Relaxed structures from a DFT study of a Si dangling bond (backed by three O) near the interface of SiO2 on Si0.75Ge0.25(001) strained to Si

They can include metastable forms and reference structures, such as a clean host or a free molecule. Learned potentials proposed many of the starting structures, and made any amorphous part.

A reaction's end (FGe20H6O69Si113, net moment 1 μB), relaxed in HSE06:
209
Lattice="10.8886 0 0 0 10.8886 0 0.5327 0.1803 30.2467" pbc="T T T"
O 2.83 8.202 0.182
O 8.331 2.724 0.274
Si 4.417 4.135 0.645
Si 1.67 7.113 0.618
Si 3.95 9.325 0.65
Si 1.298 1.279 0.716
Si 7.256 1.577 0.774
Si 7.473 7.392 0.785
Si 9.162 9.123 0.763
Si 9.45 3.79 0.852
Si 2.828 5.429 1.86
Si 2.831 0.04 1.985
Si 8.333 5.534 1.986
Si 0.107 8.214 1.983
Si 5.595 8.211 1.957
Si 5.687 2.779 2.06
Si 8.298 10.862 2.105
Si 0.059 2.61 2.179
Si 4.22 1.412 3.329
Si 1.513 4.075 3.318
Si 4.215 6.786 3.269
Si 7.006 4.158 3.404
Si 9.71 6.816 3.385
Si 1.48 9.559 3.358
Si 6.863 9.559 3.415
Si 9.621 1.289 3.524
Si 2.884 2.768 4.712
Ge 5.54 5.453 4.749
Si 2.88 8.179 4.66
Si 8.305 8.196 4.713
Ge 5.514 0.031 4.79
Si 8.319 2.765 4.781
Ge 0.151 5.414 4.76
Ge 0.129 10.829 4.846
Ge 1.544 6.838 6.131
Ge 6.952 6.848 6.147
Si 4.161 9.507 6.142
Ge 1.526 1.404 6.152
Ge 6.937 1.417 6.175
Si 4.196 4.084 6.158
Si 9.669 4.066 6.179
Si 9.614 9.483 6.192
Si 5.552 2.763 7.546
Si 8.31 5.434 7.518
Si 2.875 5.45 7.54
Si 5.547 8.201 7.526
Si 11.008 8.157 7.526
Si 2.85 10.878 7.53
Si 8.297 10.891 7.543
Si 11.018 2.732 7.556
Si 4.19 1.386 8.865
Si 9.64 1.375 8.91
Si 1.518 4.074 8.889
Si 6.954 4.087 8.892
Si 4.207 6.837 8.904
Si 9.655 6.796 8.874
Si 1.48 9.517 8.879
Si 6.92 9.54 8.889
Si 8.298 8.166 10.209
Si 2.885 2.742 10.26
Si 8.3 2.748 10.283
Ge 5.575 5.442 10.28
Ge 11.006 5.409 10.264
Si 2.849 8.204 10.265
Ge 5.528 10.914 10.263
Ge 10.996 10.861 10.285
Si 9.596 9.474 11.635
Ge 1.535 1.372 11.666
Ge 6.894 1.419 11.7
Si 4.219 4.07 11.681
Si 9.654 4.067 11.69
Ge 1.513 6.798 11.669
Ge 6.976 6.835 11.685
Si 4.161 9.571 11.67
Si 11.036 2.72 13.027
Si 10.933 8.111 13.001
Si 5.549 8.238 12.979
Si 8.228 10.82 12.979
Si 2.913 5.433 13.054
Si 8.332 5.431 13.08
Si 2.857 10.904 13.122
Si 5.531 2.785 13.15
Si 9.614 1.29 14.235
Si 1.419 9.439 14.308
Si 1.55 4.055 14.381
Si 4.264 6.889 14.356
Si 6.87 9.525 14.409
Si 4.177 1.419 14.545
Si 6.972 4.136 14.484
Si 9.636 6.802 14.48
Si 10.888 10.75 15.579
Si 8.369 2.648 15.671
Si 2.804 8.159 15.686
Ge 11.085 5.408 15.782
Ge 5.764 5.742 15.824
Si 8.242 8.205 15.784
Si 3.01 2.973 15.919
Ge 5.572 10.913 15.886
O 1.045 0.854 16.355
Si 10.066 3.618 16.947
Si 7.294 1.163 17.123
Si 4.196 4.598 17.054
Si 1.807 6.568 17.092
Si 3.955 9.61 17.085
Si 9.391 9.743 17.056
Si 0.798 2.018 17.449
O 2.303 2.632 17.416
Ge 6.918 7.174 17.495
O 3.018 5.601 17.62
O 8.363 10.905 17.615
H 3.024 10.538 17.781
O 5.01 3.974 18.318
H 9.62 4.004 18.297
O 6.798 2.018 18.42
O 1.083 7.204 18.401
O 9.976 8.95 18.367
Si 5.324 8.563 18.614
O 11.216 1.302 18.818
Si 6.305 3.406 19.084
O 7.53 4.473 19.14
Si 10.612 7.665 19.128
O 9.574 6.41 19.161
Si 7.998 6.022 19.373
O 5.929 9.844 19.463
O 4.735 7.537 19.759
Si 10.913 1.232 20.392
O 5.82 3.112 20.58
O 11.014 8.135 20.615
O 9.324 1.159 20.738
O 4.661 0.785 21.021
O 0.643 2.564 21.041
O 7.754 6.321 20.963
Si 5.64 10.396 20.962
O 0.695 10.755 20.956
O 3.245 2.94 21.247
Si 4.557 7.667 21.367
Si 4.719 2.339 21.459
Si 10.932 9.414 21.597
O 7.043 10.859 21.585
O 1.592 4.947 21.677
O 3.04 7.248 21.728
Si 1.798 3.34 21.831
O 4.915 9.196 21.779
Si 8.594 0.233 21.863
O 9.362 9.701 21.885
O 5.535 6.686 22.185
Si 7.028 6.12 22.404
Si 2.337 6.071 22.577
O 6.983 4.564 22.864
O 5.213 2.543 22.984
O 0.813 9.085 22.958
O 8.732 0.959 23.287
O 1.624 2.858 23.382
O 3.489 5.25 23.361
O 7.721 6.965 23.598
O 1.344 6.666 23.69
Si 6.205 3.509 23.826
H 1.246 1.423 24.041
H 2.036 3.374 24.089
Si 0.673 8.054 24.181
F 1.057 0.596 24.458
O 10.025 7.756 24.488
Si 8.094 1.221 24.738
O 7.206 2.569 24.663
O 5.341 4.355 24.901
Si 3.938 5.136 24.899
Si 8.589 7.236 24.938
O 7.19 10.823 25.17
O 1.377 8.606 25.504
O 2.747 4.244 25.559
O 4.08 6.589 25.56
O 9.31 1.486 25.76
O 8.734 5.84 25.762
O 7.955 8.387 25.893
O 5.444 8.848 25.971
Si 6.887 9.576 26.165
O 0.749 2.763 26.416
Si 2.147 9.463 26.645
Si 4.547 7.68 26.664
Si 10.155 2.267 26.881
Si 2.038 3.612 26.872
O 9.346 3.635 27.236
Si 8.975 5.215 27.236
O 3.241 8.405 27.289
O 3.126 2.662 27.585
O 5.313 4.171 27.669
O 6.924 10.204 27.664
O 1.651 4.827 27.848
O 5.396 6.851 27.776
O 1.07 9.96 27.763
O 10.193 6.048 27.935
O 5.365 1.468 27.999
O 10.358 1.211 28.098
O 7.61 5.405 28.071
Si 4.576 2.849 28.265
Si 6.029 5.471 28.344
Si 6.158 0.255 28.737
Si 0.584 5.562 28.807
Si 11.03 10.79 28.792
O 9.928 9.781 29.434
O 1.377 6.761 29.542
H 7.727 7.333 29.599
O 5.12 10.217 29.566
O 7.225 0.962 29.713
O 4.419 3.157 29.848
O 10.916 4.488 29.867
O 5.776 5.388 29.948
H 2.388 2.418 30.009
O 0.99 0.368 30.08

A reaction's end (FGe20H6O69Si113, net moment 1 μB), relaxed in HSE06:
209
Lattice="10.8886 0 0 0 10.8886 0 0.5327 0.1803 30.2467" pbc="T T T"
Si 1.765 0.991 0.136
H 1.471 2.436 0.112
O 2.853 8.185 0.19
O 8.37 2.698 0.284
Si 4.388 4.105 0.647
Si 1.685 7.094 0.614
Si 3.995 9.279 0.689
Si 7.28 1.56 0.767
Si 7.477 7.352 0.795
Si 9.149 9.09 0.759
Si 9.489 3.759 0.861
Si 2.833 5.419 1.876
Si 2.841 0.019 1.985
Si 5.694 2.759 2.041
Si 8.352 5.502 1.991
Si 0.107 8.193 1.966
Si 5.62 8.165 1.994
Si 8.306 10.838 2.102
Si 0.049 2.664 2.283
Si 4.227 1.404 3.319
Si 4.219 6.763 3.293
Si 1.466 9.55 3.341
Si 1.533 4.091 3.36
Si 7.011 4.134 3.397
Si 9.718 6.803 3.387
Si 6.875 9.547 3.428
Si 9.629 1.256 3.529
Si 2.901 2.757 4.723
Si 2.879 8.179 4.657
Si 8.318 8.184 4.722
Si 8.323 2.746 4.78
Ge 0.156 5.425 4.788
Ge 5.552 5.428 4.759
Ge 5.515 10.912 4.791
Ge 0.136 10.808 4.855
Ge 1.552 6.85 6.149
Ge 6.959 6.834 6.15
Si 4.163 9.5 6.143
Ge 1.533 1.393 6.153
Ge 6.936 1.408 6.183
Si 4.207 4.07 6.174
Si 9.672 4.053 6.178
Si 9.621 9.471 6.206
Si 2.882 5.447 7.545
Si 8.315 5.422 7.523
Si 5.552 8.191 7.525
Si 11.014 8.157 7.548
Si 2.855 10.87 7.535
Si 8.3 10.883 7.549
Si 0.135 2.723 7.556
Si 5.558 2.753 7.563
Si 4.191 1.377 8.874
Si 9.645 1.369 8.914
Si 1.521 4.067 8.89
Si 6.961 4.081 8.902
Si 4.214 6.831 8.91
Si 9.659 6.786 8.882
Si 1.487 9.517 8.894
Si 6.922 9.531 8.892
Si 8.3 8.158 10.213
Si 2.887 2.737 10.266
Si 8.307 2.743 10.291
Ge 5.581 5.438 10.288
Ge 11.011 5.4 10.27
Si 2.857 8.199 10.274
Ge 5.531 10.905 10.268
Ge 11 10.861 10.295
Si 9.598 9.47 11.637
Ge 1.538 1.372 11.677
Ge 6.895 1.414 11.702
Si 4.222 4.066 11.686
Si 9.659 4.062 11.7
Ge 1.519 6.791 11.673
Ge 6.981 6.832 11.694
Si 4.167 9.566 11.68
Si 11.04 2.718 13.04
Si 10.937 8.106 13
Si 5.554 8.235 12.989
Si 8.228 10.816 12.979
Si 2.917 5.428 13.061
Si 8.337 5.429 13.088
Si 2.861 10.902 13.129
Si 5.535 2.782 13.154
Si 9.61 1.286 14.236
Si 1.42 9.433 14.308
Si 1.555 4.055 14.394
Si 4.267 6.885 14.362
Si 6.876 9.524 14.417
Si 6.974 4.135 14.489
Si 9.643 6.803 14.485
Si 4.181 1.42 14.552
Si 10.893 10.752 15.574
Si 8.372 2.647 15.675
Si 2.804 8.155 15.688
Ge 11.09 5.413 15.792
Ge 5.771 5.743 15.831
Si 8.259 8.212 15.79
Si 3.014 2.971 15.934
Ge 5.577 10.915 15.891
O 1.059 0.879 16.306
Si 10.069 3.621 16.949
Si 7.298 1.165 17.131
Si 4.201 4.601 17.064
Si 1.81 6.571 17.107
Si 3.957 9.607 17.081
Si 9.406 9.753 17.069
Si 0.797 2.012 17.432
O 2.304 2.626 17.427
Ge 6.935 7.177 17.498
O 3.022 5.605 17.63
O 8.365 10.906 17.622
H 3.026 10.532 17.781
O 5.02 3.983 18.325
H 9.623 4.004 18.3
O 6.805 2.025 18.425
O 1.091 7.211 18.417
O 9.986 8.959 18.381
Si 5.335 8.569 18.605
O 11.183 1.243 18.762
Si 6.315 3.413 19.093
O 7.542 4.479 19.148
Si 10.625 7.681 19.15
O 9.584 6.428 19.195
Si 8.008 6.028 19.386
O 5.918 9.869 19.441
O 4.766 7.543 19.76
Si 10.904 1.271 20.347
O 5.826 3.117 20.586
O 11.04 8.173 20.631
O 9.318 1.212 20.718
O 0.65 2.641 20.882
Si 5.624 10.43 20.936
O 4.629 0.806 20.995
O 7.747 6.321 20.974
O 0.685 10.812 20.961
O 3.237 2.988 21.219
Si 4.693 2.36 21.444
Si 4.57 7.692 21.364
O 7.025 10.916 21.545
O 1.588 4.993 21.62
Si 10.918 9.469 21.587
O 3.047 7.285 21.709
Si 8.577 0.274 21.824
Si 1.767 3.373 21.776
O 4.923 9.224 21.766
O 9.337 9.736 21.829
O 5.537 6.716 22.202
Si 7.019 6.123 22.413
Si 2.329 6.099 22.535
O 6.957 4.567 22.873
O 5.181 2.547 22.975
O 0.758 9.188 22.99
O 8.711 0.965 23.267
O 1.502 2.848 23.274
O 3.468 5.279 23.336
O 1.333 6.724 23.634
O 7.728 6.955 23.608
Si 6.17 3.507 23.822
H 1.957 3.243 24.022
Si 0.657 8.087 24.159
O 10.025 7.765 24.503
Si 8.064 1.217 24.715
O 7.17 2.561 24.659
O 5.302 4.354 24.895
Si 3.895 5.131 24.874
Si 8.591 7.231 24.948
O 7.175 10.808 25.149
O 2.703 4.235 25.518
O 1.377 8.645 25.476
O 4.033 6.577 25.563
O 9.298 1.476 25.722
O 8.746 5.84 25.776
O 7.955 8.384 25.897
O 5.443 8.815 25.974
F 2.836 10.678 26.099
Si 6.876 9.567 26.155
O 0.737 2.706 26.397
Si 4.535 7.655 26.659
Si 2.108 9.407 26.677
Si 2.014 3.592 26.829
Si 10.133 2.246 26.858
O 9.345 3.621 27.23
Si 8.968 5.202 27.247
O 3.235 8.408 27.28
O 3.114 2.667 27.547
O 6.922 10.204 27.649
O 5.313 4.122 27.685
O 1.609 4.807 27.802
O 5.363 6.811 27.775
O 1.046 9.921 27.767
O 5.346 1.438 28.041
O 10.171 6.032 27.976
O 10.31 1.159 28.053
O 7.592 5.384 28.066
Si 4.542 2.817 28.274
Si 6.011 5.436 28.344
Si 6.176 0.234 28.751
Si 0.588 5.54 28.807
Si 10.973 10.752 28.776
H 3.174 0.813 29.248
O 9.886 9.736 29.42
O 1.409 6.732 29.527
H 7.702 7.301 29.613
O 5.21 10.156 29.617
O 7.264 0.963 29.691
O 4.329 3.142 29.856
O 10.954 4.463 29.881
O 5.753 5.351 29.947
O 0.902 0.367 30.074
